Relaxed surfaces of Y17Zr20N40 (R-3m)

Miller indices refer to the conventional cell with roughly a = 6.6 Å, c = 81.8 Å. A slab's termination, or an adsorbate's site, needn't be the most stable one. Unless it was free, the lattice is the bulk crystal's, which may come from another functional.

A (1 0 -1 10) slab (120 N, 51 Y and 60 Zr atoms), relaxed in PBEsol with the first 77 atoms held:
231
Lattice="6.6041 0 0 0 33.2637 0 0 0 27.4814" pbc="T T F"
N 3.302 27.104 12.337
N 0 0.206 12.543
N 3.302 0.213 12.533
N 0 6.862 12.536
N 3.302 6.862 12.535
N 0 13.511 12.538
N 3.302 13.511 12.538
N 0 27.023 12.506
Zr 1.652 1.791 12.592
Zr 4.952 1.791 12.592
Y 1.651 5.109 12.599
Y 4.953 5.109 12.599
Zr 1.651 8.437 12.597
Zr 4.953 8.437 12.597
Y 1.651 11.765 12.596
Y 4.953 11.765 12.596
Zr 1.65 15.083 12.602
Zr 4.954 15.083 12.602
Y 1.645 18.456 12.565
Y 4.96 18.456 12.565
N 0 20.108 12.561
N 3.302 20.053 12.615
Zr 1.617 21.82 12.567
Zr 4.987 21.82 12.567
Zr 1.685 28.318 12.628
Zr 4.92 28.318 12.628
N 3.302 30.03 12.633
N 0 30.084 12.579
Y 1.657 31.682 12.629
Y 4.947 31.682 12.629
N 0 3.363 12.656
N 3.302 3.363 12.657
N 0 10.012 12.659
N 3.302 10.012 12.659
N 0 16.661 12.661
N 3.302 16.668 12.652
N 3.302 23.115 12.688
N 0 23.033 12.858
N 1.571 28.582 14.737
N 5.033 28.582 14.737
Zr 3.302 23.649 14.754
Y 0 0.085 14.949
N 1.647 1.842 14.881
N 4.957 1.842 14.881
Zr 0 3.431 14.937
Zr 3.302 3.425 14.939
Y 0 6.747 14.942
Y 3.302 6.748 14.942
N 1.651 8.501 14.879
N 4.953 8.501 14.879
Zr 0 10.076 14.941
Zr 3.302 10.076 14.941
Y 0 13.405 14.939
Y 3.302 13.404 14.94
N 1.651 15.15 14.881
N 4.953 15.15 14.881
Zr 0 16.721 14.944
Zr 3.302 16.727 14.942
Y 0 20.067 14.932
Y 3.302 20.101 14.918
N 1.662 21.758 14.921
N 4.942 21.758 14.921
Zr 0 23.426 14.862
Y 0 26.708 14.941
Y 3.302 0.051 14.964
N 1.651 5.002 15
N 4.953 5.002 15
N 1.651 11.651 15.002
N 4.953 11.651 15.002
N 1.647 18.31 15
N 4.957 18.31 15
Zr 0 29.99 15.019
N 1.662 31.658 14.96
N 4.942 31.658 14.96
N 1.571 24.833 15.145
N 5.033 24.833 15.145
Zr 3.302 29.767 15.127
N 0 24.371 7.153
N 3.302 26.917 7.793
Y 1.651 1.858 7.92
Y 4.953 1.858 7.92
N 0 3.626 7.898
N 3.302 3.627 7.897
Y 1.651 8.462 7.92
Y 4.953 8.462 7.92
N 0 10.236 7.896
N 3.302 10.236 7.897
Y 1.652 15.089 7.895
Y 4.953 15.089 7.895
N 0 16.724 7.933
N 3.302 16.71 7.931
Zr 1.667 25.172 7.878
Zr 4.937 25.172 7.878
Y 1.649 28.439 7.904
Y 4.955 28.439 7.904
N 0 30.363 7.917
N 3.302 30.365 7.946
N 0 0.133 7.987
N 3.302 0.131 7.984
N 0 6.721 7.962
N 3.302 6.721 7.962
N 0 13.309 7.979
N 3.302 13.308 7.979
N 3.302 23.954 7.998
Zr 1.651 5.174 8.072
Zr 4.953 5.174 8.072
Zr 1.651 11.774 8.076
Zr 4.953 11.774 8.076
Zr 1.643 18.447 8.066
Zr 4.961 18.447 8.066
N 3.302 19.643 8.133
N 0 19.687 8.138
N 0 26.974 8.119
Zr 1.649 31.817 8.077
Zr 4.955 31.817 8.077
N 1.725 25.345 10.01
N 4.879 25.345 10.01
Zr 0 20.354 10.104
N 1.651 5.219 10.177
N 4.953 5.219 10.177
N 1.651 11.838 10.181
N 4.953 11.838 10.181
N 1.65 18.447 10.193
N 4.954 18.447 10.193
Zr 3.302 20.171 10.153
Y 3.302 23.498 10.166
N 1.674 28.428 10.23
N 4.93 28.428 10.23
N 1.649 31.845 10.173
N 4.956 31.845 10.173
Zr 0 0.211 10.286
Zr 3.302 0.218 10.282
N 1.651 1.754 10.257
N 4.953 1.754 10.257
Y 0 3.456 10.286
Y 3.302 3.457 10.286
Zr 0 6.831 10.272
Zr 3.302 6.833 10.272
N 1.651 8.377 10.26
N 4.953 8.377 10.26
Y 0 10.084 10.287
Y 3.302 10.085 10.287
Zr 3.302 13.449 10.277
Zr 0 13.451 10.277
N 1.65 15.005 10.254
N 4.954 15.005 10.254
Y 0 16.726 10.278
Y 3.302 16.715 10.276
Zr 0 26.509 10.327
Zr 3.302 26.729 10.323
Y 0 30 10.288
Y 3.302 30.052 10.288
N 1.73 21.528 10.456
N 4.874 21.528 10.456
N 0 30.374 17.041
Y 1.656 21.773 17.242
Y 4.948 21.773 17.242
N 3.302 30.273 17.206
N 3.302 0.076 17.334
Y 1.648 1.804 17.254
Y 4.956 1.804 17.254
N 0 3.502 17.29
N 3.302 3.5 17.287
Zr 1.65 5.051 17.267
Zr 4.954 5.051 17.267
Y 1.651 8.424 17.254
Y 4.953 8.424 17.254
N 0 10.133 17.28
N 3.302 10.132 17.279
Zr 1.651 11.68 17.267
Zr 4.953 11.68 17.267
Y 1.652 15.066 17.253
Y 4.952 15.066 17.253
N 0 16.77 17.285
N 3.302 16.769 17.282
Zr 1.65 18.312 17.262
Zr 4.954 18.312 17.262
N 3.302 23.375 17.32
Zr 1.677 25.098 17.28
Zr 4.927 25.098 17.28
N 0 26.424 17.319
Zr 1.622 31.57 17.322
Zr 4.982 31.57 17.322
N 0 0.054 17.373
N 0 6.667 17.362
N 3.302 6.668 17.362
N 0 13.298 17.365
N 3.302 13.298 17.365
N 3.302 19.947 17.373
N 0 19.955 17.367
N 0 23.353 17.382
N 3.302 26.303 17.543
Zr 0 27.051 19.316
Zr 3.302 0.065 19.442
N 1.701 31.97 19.424
N 4.903 31.97 19.424
Zr 0 0.001 19.467
Zr 0 6.722 19.466
Zr 3.302 6.724 19.466
Zr 0 13.346 19.467
Zr 3.302 13.345 19.467
Zr 0 19.997 19.463
Zr 3.302 19.979 19.465
Zr 3.302 26.58 19.543
Y 3.302 29.655 19.459
N 1.642 1.705 19.614
N 4.962 1.705 19.614
Y 0 3.402 19.64
Y 3.302 3.413 19.632
N 1.652 5.172 19.572
N 4.953 5.172 19.572
N 1.651 8.265 19.644
N 4.953 8.265 19.644
Y 0 10.046 19.618
Y 3.302 10.046 19.617
N 1.651 11.793 19.575
N 4.953 11.793 19.575
N 1.651 14.895 19.64
N 4.954 14.895 19.64
Y 0 16.675 19.62
Y 3.302 16.67 19.615
N 1.65 18.414 19.56
N 4.954 18.414 19.56
N 1.658 21.467 19.616
N 4.946 21.467 19.616
N 1.674 24.933 19.578
N 4.93 24.933 19.578
Y 3.302 23.341 19.658
Y 0 23.442 19.664
N 1.784 28.024 19.722
N 4.82 28.024 19.722

A (0001) slab (80 N, 34 Y and 40 Zr atoms), relaxed in PBEsol:
154
Lattice="6.6041 0 0 0 11.4387 0 0 0 42.5584" pbc="T T F"
Y 0 11.429 7.966
N 0 1.716 9.26
N 1.52 10.567 9.257
N 5.084 10.567 9.257
N 1.635 4.738 9.396
N 4.969 4.738 9.396
N 0 7.64 9.424
N 3.302 7.682 9.395
N 3.302 1.874 9.453
Zr 0 3.792 10.149
Zr 3.302 9.549 10.122
Zr 3.302 3.817 10.184
Zr 1.652 6.654 10.164
Zr 4.952 6.654 10.164
Zr 1.709 0.998 10.377
Zr 4.895 0.998 10.377
Zr 0 9.439 10.361
N 1.636 2.818 11.723
N 4.969 2.818 11.723
N 0 5.7 11.705
N 3.302 5.718 11.705
N 1.654 8.626 11.682
N 4.95 8.626 11.682
N 3.302 11.436 11.7
N 0 0 11.812
Y 1.649 4.762 13.01
Y 4.955 4.762 13.01
Y 0 7.599 13.05
Y 3.302 7.624 13.006
Y 0 1.909 13.092
Y 3.302 1.924 13.123
Y 1.654 10.482 13.084
Y 4.95 10.482 13.084
N 1.65 6.675 14.546
N 4.954 6.675 14.546
N 1.656 0.95 14.59
N 4.948 0.95 14.59
N 0 3.823 14.577
N 3.302 3.819 14.562
N 0 9.518 14.575
N 3.302 9.519 14.579
Zr 0 0.002 15.848
Zr 3.302 0.001 15.848
Zr 1.65 2.865 15.842
Zr 4.954 2.865 15.842
Zr 0 5.714 15.82
Zr 3.302 5.716 15.811
Zr 1.652 8.573 15.827
Zr 4.952 8.573 15.827
N 0 1.908 17.095
N 3.302 1.91 17.094
N 1.65 4.771 17.084
N 4.954 4.771 17.084
N 0 7.621 17.079
N 3.302 7.623 17.08
N 1.651 10.478 17.091
N 4.953 10.478 17.091
Y 1.652 6.672 18.549
Y 4.952 6.672 18.549
Y 1.651 0.952 18.558
Y 4.954 0.952 18.558
Y 0 3.814 18.55
Y 3.302 3.815 18.551
Y 0 9.529 18.555
Y 3.302 9.529 18.555
N 0 0 20.025
N 3.302 -0.001 20.024
N 1.651 2.861 20.022
N 4.953 2.861 20.022
N 0 5.721 20.02
N 3.302 5.719 20.018
N 1.651 8.578 20.022
N 4.953 8.578 20.022
Zr 0 1.906 21.279
Zr 3.302 1.906 21.279
Zr 1.651 4.768 21.279
Zr 4.953 4.768 21.279
Zr 0 7.626 21.279
Zr 3.302 7.626 21.279
Zr 1.651 10.483 21.279
Zr 4.953 10.483 21.279
N 1.651 0.952 22.536
N 4.953 0.952 22.536
N 0 3.813 22.533
N 3.302 3.814 22.534
N 1.651 6.674 22.537
N 4.953 6.674 22.537
N 0 9.531 22.539
N 3.302 9.532 22.54
Y 1.651 2.861 24.001
Y 4.954 2.861 24.001
Y 0 5.722 24.003
Y 3.302 5.722 24.004
Y 1.652 8.58 24.009
Y 4.952 8.58 24.009
Y 0 11.438 24.008
Y 3.302 11.437 24.007
N 0 1.905 25.463
N 3.302 1.903 25.465
N 1.651 4.773 25.468
N 4.953 4.773 25.468
N 0 7.631 25.479
N 3.302 7.628 25.479
N 1.65 10.481 25.475
N 4.954 10.481 25.475
Zr 1.65 0.948 26.716
Zr 4.954 0.948 26.716
Zr 0 3.811 26.711
Zr 3.302 3.812 26.71
Zr 1.652 6.678 26.731
Zr 4.952 6.678 26.731
Zr 0 9.537 26.739
Zr 3.302 9.536 26.747
N 1.656 2.863 27.969
N 4.948 2.863 27.969
N 0 5.733 27.983
N 3.302 5.732 27.98
N 1.65 8.576 28.012
N 4.954 8.576 28.012
N 0 11.429 27.982
N 3.302 11.432 27.997
Y 3.302 1.888 29.435
Y 0 1.904 29.466
Y 1.654 4.77 29.474
Y 4.95 4.77 29.474
Y 0 7.653 29.509
Y 1.649 10.489 29.548
Y 4.955 10.489 29.548
Y 3.302 7.628 29.552
N 0 3.813 30.747
N 1.636 0.995 30.836
N 4.969 0.995 30.836
N 3.302 3.815 30.858
N 1.654 6.626 30.876
N 4.95 6.626 30.876
N 3.302 9.534 30.853
N 0 9.552 30.854
Zr 1.709 2.815 32.182
Zr 4.895 2.815 32.182
Zr 0 5.812 32.197
Zr 0 0.021 32.41
Zr 3.302 5.702 32.436
Zr 1.652 8.598 32.394
Zr 4.952 8.598 32.394
Zr 3.302 11.435 32.374
N 3.302 1.939 33.105
N 0 7.612 33.134
N 3.302 7.569 33.164
N 1.635 10.513 33.163
N 4.969 10.513 33.163
N 0 2.097 33.299
N 1.52 4.684 33.302
N 5.084 4.684 33.302
Y 0 3.822 34.592

A (10-17) slab (80 N, 34 Y and 40 Zr atoms), relaxed in PBEsol with the first 60 atoms held:
154
Lattice="6.6041 0 0 -3.3021 30.3498 0 0 0 25.5735" pbc="T T F"
N 0 12.653 10.944
N 3.302 12.653 10.943
Zr 3.302 25.799 10.875
N -1.662 27.693 11.002
N 1.662 27.693 11.002
Zr 1.652 14.196 11.25
Zr 4.952 14.196 11.25
Y 3.302 29.329 11.261
Y 0 29.365 11.252
N 1.655 0.761 11.456
N 4.949 0.761 11.456
N 0 15.754 11.543
N 3.302 15.746 11.552
Y -1.657 17.534 11.734
Y 1.657 17.534 11.734
Zr 0 2.317 11.758
Zr 3.302 2.323 11.757
N 0 19.105 12.03
N 3.302 19.167 11.985
N 1.651 3.865 12.062
N 4.953 3.865 12.062
Y 0 5.599 12.274
Y 3.302 5.599 12.274
Zr -1.685 20.857 12.255
Zr 1.685 20.857 12.255
N 1.651 7.341 12.483
N 4.953 7.341 12.483
N 0 22.118 12.575
N 3.302 22.011 12.73
Zr 0 8.888 12.787
Zr 3.302 8.888 12.787
N 0 26.114 12.844
N 3.302 26.007 12.999
N 1.651 10.435 13.091
N 4.953 10.435 13.091
Y 0 12.176 13.3
Y 3.302 12.177 13.299
Zr -1.617 27.268 13.319
Zr 1.617 27.268 13.319
N 1.651 13.91 13.512
N 4.953 13.91 13.512
N 3.302 29.021 13.543
N 0 28.959 13.588
Y 1.657 0.242 13.84
Y 4.947 0.242 13.84
Zr 0 15.459 13.815
Zr 3.302 15.453 13.817
N 0 2.022 14.03
N 3.302 2.03 14.022
N -1.655 17.014 14.117
N 1.655 17.014 14.117
Zr 1.652 3.579 14.324
Zr 4.952 3.579 14.324
Y 0 18.796 14.312
Y 3.302 18.76 14.322
N 0 5.123 14.63
N 3.302 5.123 14.63
N -1.64 20.433 14.571
N 1.64 20.433 14.571
Zr 0 22.326 14.698
N 3.302 24.042 7.419
Zr 3.302 6.743 7.793
N 1.823 8.057 8.032
N 4.781 8.057 8.032
N 0 23.604 8.116
Y 0 9.581 8.156
Y 3.302 9.819 8.237
Zr -1.656 24.824 8.196
Zr 1.656 24.824 8.196
N 0 26.579 8.402
N 1.617 11.422 8.451
N 4.987 11.422 8.451
N 3.302 26.565 8.656
Y -1.662 28.055 8.697
Y 1.662 28.055 8.697
Zr 0 12.892 8.846
Zr 3.302 12.962 8.861
N 1.657 14.462 8.986
N 4.948 14.462 8.986
N 0 29.959 9
N 3.302 29.963 8.982
Y 0 16.191 9.213
Y 3.302 16.225 9.214
Zr 1.654 1.029 9.345
Zr 4.95 1.029 9.345
N -1.658 17.902 9.449
N 1.658 17.902 9.449
N 0 2.605 9.497
N 3.302 2.569 9.535
Y 1.629 4.286 9.697
Y 4.975 4.286 9.697
N 3.302 6.097 9.791
Zr 0 19.458 9.849
Zr 3.302 19.585 9.84
N 0 6.038 10.02
N -1.59 20.794 10.112
N 1.59 20.794 10.112
Zr 1.599 7.611 10.231
Zr 5.005 7.611 10.231
Y 0 22.867 10.177
N -1.576 24.686 10.327
N 1.576 24.686 10.327
N 0 9.179 10.436
N 3.302 9.204 10.506
Y 1.644 10.875 10.786
Y 4.96 10.875 10.786
Zr 0 26.027 10.799
Y 1.658 6.901 14.788
Y 4.946 6.901 14.788
Zr 3.302 22.098 14.775
N 0 8.573 15.067
N 3.302 8.595 15.139
N -1.726 23.439 15.246
N 1.726 23.439 15.246
Zr 1.703 10.165 15.343
Zr 4.901 10.165 15.343
Y 3.302 25.258 15.396
N -1.715 27.331 15.462
N 1.715 27.331 15.462
N 3.302 11.738 15.554
Zr 0 28.547 15.732
Zr 3.302 28.662 15.727
N 0 11.68 15.783
Y 1.672 13.49 15.877
Y 4.932 13.49 15.877
N 0 15.205 16.038
N 3.302 15.172 16.077
N -1.639 30.223 16.124
N 1.639 30.223 16.124
Zr -1.644 16.746 16.228
Zr 1.644 16.746 16.228
Y 0 1.572 16.351
Y 3.302 1.563 16.368
N 1.646 3.313 16.587
N 4.958 3.313 16.587
N 0 18.164 16.597
N 3.302 18.166 16.568
Zr 0 4.817 16.712
Zr 3.302 4.88 16.728
Y -1.64 20.07 16.877
Y 1.64 20.07 16.877
N 0 21.56 16.916
N 1.685 6.353 17.122
N 4.919 6.353 17.122
N 3.302 21.546 17.173
Y 0 7.957 17.336
Y 3.302 8.194 17.419
Zr -1.646 23.302 17.378
Zr 1.646 23.302 17.378
N 1.479 9.718 17.542
N 5.125 9.718 17.542
N 3.302 24.521 17.458
Zr 0 11.032 17.78
N 0 24.084 18.155

A (10-17) slab (160 N, 68 Y and 80 Zr atoms), relaxed in PBEsol with the first 118 atoms held:
308
Lattice="13.2083 0 0 -3.3021 30.3498 0 0 0 25.5735" pbc="T T F"
N 1.651 11.396 10.943
N 4.953 11.396 10.943
N 8.255 11.396 10.943
N 11.557 11.396 10.943
N 3.302 26.444 11.02
N 9.906 26.444 11.02
N 0 26.506 10.975
N 6.604 26.506 10.975
Zr 0 12.938 11.248
Zr 3.302 12.944 11.247
Zr 6.604 12.938 11.248
Zr 9.906 12.944 11.247
Y -1.657 28.077 11.271
Y 1.657 28.077 11.271
Y 4.947 28.077 11.271
Y 8.262 28.077 11.271
N 1.647 14.499 11.549
N 4.957 14.499 11.549
N 8.251 14.499 11.549
N 11.561 14.499 11.549
N 0 29.857 11.462
N 3.302 29.865 11.453
N 6.604 29.857 11.462
N 9.906 29.865 11.453
Y 3.302 16.281 11.744
Y 9.906 16.281 11.744
Zr 1.65 1.065 11.755
Zr 4.954 1.065 11.755
Zr 8.254 1.065 11.755
Zr 11.558 1.065 11.755
Y 0 16.245 11.753
Y 6.604 16.245 11.753
N -1.662 17.918 12.003
N 1.662 17.918 12.003
N 4.942 17.918 12.003
N 8.266 17.918 12.003
N 0 2.608 12.062
N 3.302 2.608 12.062
N 6.604 2.608 12.062
N 9.906 2.608 12.062
Zr 3.302 19.812 12.13
Zr 9.906 19.812 12.13
Zr 0 19.574 12.203
Zr 6.604 19.574 12.203
Y 1.651 4.342 12.274
Y 4.953 4.342 12.274
Y 8.255 4.342 12.274
Y 11.558 4.342 12.274
N 0 6.084 12.482
N 3.302 6.084 12.483
N 6.604 6.084 12.482
N 9.906 6.084 12.483
N -1.571 20.922 12.699
N 1.571 20.922 12.699
N 5.033 20.922 12.699
N 8.176 20.922 12.699
Zr 1.651 7.63 12.787
Zr 4.953 7.63 12.787
Zr 8.255 7.63 12.787
Zr 11.557 7.63 12.787
Y 0 22.805 12.787
Y 6.604 22.805 12.787
N -1.571 24.689 12.875
N 1.571 24.689 12.875
N 5.033 24.689 12.875
N 8.176 24.689 12.875
N 0 9.177 13.091
N 3.302 9.177 13.091
N 6.604 9.177 13.091
N 9.906 9.177 13.091
Y 1.651 10.919 13.299
Y 4.953 10.919 13.299
Y 8.255 10.919 13.299
Y 11.557 10.919 13.299
Zr 3.302 25.799 13.444
Zr 9.906 25.799 13.444
Zr 0 26.036 13.371
Zr 6.604 26.036 13.371
N 0 12.653 13.512
N 3.302 12.653 13.512
N 6.604 12.653 13.512
N 9.906 12.653 13.512
N -1.662 27.693 13.571
N 1.662 27.693 13.571
N 4.942 27.693 13.571
N 8.266 27.693 13.571
Zr 1.652 14.196 13.818
Zr 4.952 14.196 13.818
Zr 8.256 14.196 13.818
Zr 11.556 14.196 13.818
Y 3.302 29.329 13.83
Y 9.906 29.329 13.83
Y 0 29.365 13.82
Y 6.604 29.365 13.82
N 1.655 0.761 14.025
N 4.949 0.761 14.025
N 8.259 0.761 14.025
N 11.554 0.761 14.025
N 3.302 15.746 14.12
N 9.906 15.746 14.12
N 0 15.754 14.112
N 6.604 15.754 14.112
Zr 0 2.317 14.327
Zr 3.302 2.323 14.325
Zr 6.604 2.317 14.327
Zr 9.906 2.323 14.325
Y -1.657 17.534 14.302
Y 1.657 17.534 14.302
Y 4.947 17.534 14.302
Y 8.262 17.534 14.302
N 1.651 3.865 14.63
N 4.953 3.865 14.63
N 8.255 3.865 14.63
N 11.557 3.865 14.63
N 0 19.105 14.599
N 6.604 19.105 14.599
N 3.302 19.167 14.554
N 9.906 19.167 14.554
N 1.571 22.6 7.619
N 5.032 22.599 7.619
Zr 4.954 5.48 7.793
Zr 11.557 5.481 7.793
N -1.831 22.385 7.79
N 8.433 22.386 7.79
N -0.172 6.794 8.031
N 3.474 6.793 8.031
N 6.432 6.794 8.031
N 10.078 6.794 8.031
Y 9.905 20.919 8.119
Y 1.651 8.317 8.155
Y 8.255 8.316 8.155
Y 4.953 8.552 8.237
Y 11.557 8.552 8.238
Zr 3.302 23.453 8.214
Zr 9.906 23.851 8.171
Zr -0.055 23.368 8.353
Zr 6.657 23.369 8.353
N 0.036 10.156 8.451
N 3.269 10.158 8.451
N 6.637 10.156 8.451
N 9.871 10.154 8.451
N 1.638 25.315 8.536
N 4.966 25.314 8.535
N -1.668 25.369 8.469
N 8.272 25.369 8.47
Y 0.021 26.812 8.663
Y 3.302 26.778 8.665
Y 6.582 26.812 8.663
Y 9.907 26.949 8.67
Zr 1.65 11.627 8.845
Zr 8.256 11.622 8.846
Zr 4.953 11.692 8.861
Zr 11.558 11.688 8.862
N -0.002 13.183 8.986
N 3.308 13.187 8.989
N 6.595 13.183 8.987
N 9.911 13.181 8.984
N -1.662 28.712 8.988
N 1.652 28.705 8.984
N 4.952 28.706 8.989
N 8.264 28.711 8.984
Y 1.65 14.941 9.208
Y 8.257 14.922 9.207
Y 11.556 14.933 9.216
Y 4.954 14.954 9.215
Zr 3.296 30.118 9.343
N -0.015 16.582 9.443
N 3.299 16.589 9.446
N 6.622 16.581 9.442
N 9.904 16.576 9.447
Zr 0.007 30.128 9.354
Zr 6.606 30.126 9.353
Zr 9.902 30.157 9.357
N 4.955 1.312 9.533
N 8.254 1.346 9.496
N 11.551 1.318 9.533
N 1.655 1.351 9.495
Y 0.022 3.038 9.701
Y 3.281 3.029 9.696
Y 6.625 3.026 9.695
Y 9.885 3.029 9.695
N 4.953 4.838 9.792
N 11.557 4.84 9.791
Zr 1.66 18.252 9.833
Zr 4.945 18.257 9.832
Zr -1.617 18.187 9.858
Zr 8.222 18.182 9.86
N 1.652 4.784 10.02
N 8.254 4.782 10.021
N 9.907 19.507 9.985
N -0.018 19.404 10.111
N 6.621 19.404 10.111
N 3.302 19.452 10.093
Zr 0.052 6.352 10.23
Zr 3.25 6.351 10.23
Zr 6.656 6.351 10.231
Zr 9.854 6.351 10.231
N 9.906 23.648 10.185
N 3.302 23.556 10.283
N 1.651 7.92 10.434
N 8.256 7.92 10.435
N 4.953 7.943 10.506
N 11.557 7.944 10.507
N -0.028 23.496 10.494
N 6.632 23.496 10.494
Zr 1.693 24.722 10.704
Zr 4.91 24.722 10.705
Zr -1.676 24.78 10.735
Zr 8.279 24.78 10.734
Y 0.007 9.615 10.787
Y 3.295 9.615 10.787
Y 6.611 9.615 10.787
Y 9.899 9.616 10.787
Y -0.007 5.644 14.786
Y 3.309 5.646 14.786
Y 6.597 5.646 14.786
Y 9.912 5.645 14.786
Zr -1.675 20.831 14.839
Zr 8.279 20.831 14.839
Zr 1.694 20.889 14.869
Zr 4.91 20.889 14.869
N 1.65 7.317 15.067
N 4.953 7.341 15.139
N 8.255 7.317 15.068
N 11.557 7.34 15.139
N -0.028 22.114 15.08
N 6.632 22.114 15.079
Zr -0.052 8.91 15.343
Zr 3.355 8.909 15.343
Zr 6.552 8.909 15.343
Zr 9.958 8.909 15.343
N 3.302 22.054 15.29
N 9.906 21.962 15.388
N -0.018 26.206 15.462
N 3.302 26.159 15.481
N 6.621 26.206 15.462
N 4.953 10.479 15.553
N 11.558 10.477 15.553
N 9.907 26.103 15.588
Zr -1.617 27.424 15.715
Zr 1.659 27.358 15.74
Zr 4.944 27.353 15.742
Zr 8.222 27.429 15.714
N 1.652 10.423 15.782
N 8.254 10.421 15.782
Y -0.021 12.231 15.877
Y 3.323 12.235 15.878
Y 6.583 12.232 15.879
Y 9.928 12.223 15.872
N 1.652 13.948 16.04
N 8.249 13.943 16.041
N 4.952 13.914 16.077
N 11.561 13.91 16.078
N -0.014 29.028 16.132
N 3.3 29.021 16.127
N 6.622 29.03 16.131
N 9.903 29.034 16.127
Zr 0.007 15.483 16.22
Zr 3.297 15.493 16.23
Zr 6.606 15.484 16.22
Zr 9.901 15.454 16.216
Y 1.649 0.327 16.357
Y 4.952 0.319 16.366
Y 8.256 0.307 16.358
Y 11.559 0.339 16.366
N 0.005 2.08 16.59
N 3.3 2.078 16.586
N 6.61 2.073 16.584
N 9.897 2.078 16.587
N -1.661 16.899 16.585
N 1.651 16.905 16.589
N 4.952 16.904 16.585
N 8.265 16.899 16.59
Zr 1.651 3.572 16.712
Zr 4.952 3.634 16.728
Zr 8.255 3.568 16.713
Zr 11.557 3.638 16.728
Y 9.906 18.662 16.903
Y 0.021 18.798 16.911
Y 3.302 18.832 16.909
Y 6.582 18.798 16.91
N 1.638 20.295 17.037
N 4.966 20.296 17.039
N -0.035 5.107 17.122
N 3.337 5.105 17.123
N 6.57 5.103 17.123
N 9.94 5.105 17.123
N -1.668 20.242 17.105
N 8.272 20.242 17.104
Zr -0.054 22.242 17.22
Zr 6.658 22.243 17.22
Y 1.651 6.709 17.335
Y 8.255 6.708 17.336
Y 4.953 6.944 17.419
Y 11.557 6.945 17.418
Zr 9.906 21.759 17.403
Zr 3.303 22.158 17.36
N 0.172 8.468 17.542
N 3.13 8.467 17.543
N 6.776 8.467 17.543
N 9.734 8.467 17.542
Y 9.905 24.691 17.455
Zr 1.652 9.781 17.781
Zr 8.255 9.78 17.781
N -1.83 23.226 17.783
N 8.434 23.225 17.784
N 1.572 23.009 17.956
N 5.033 23.013 17.953
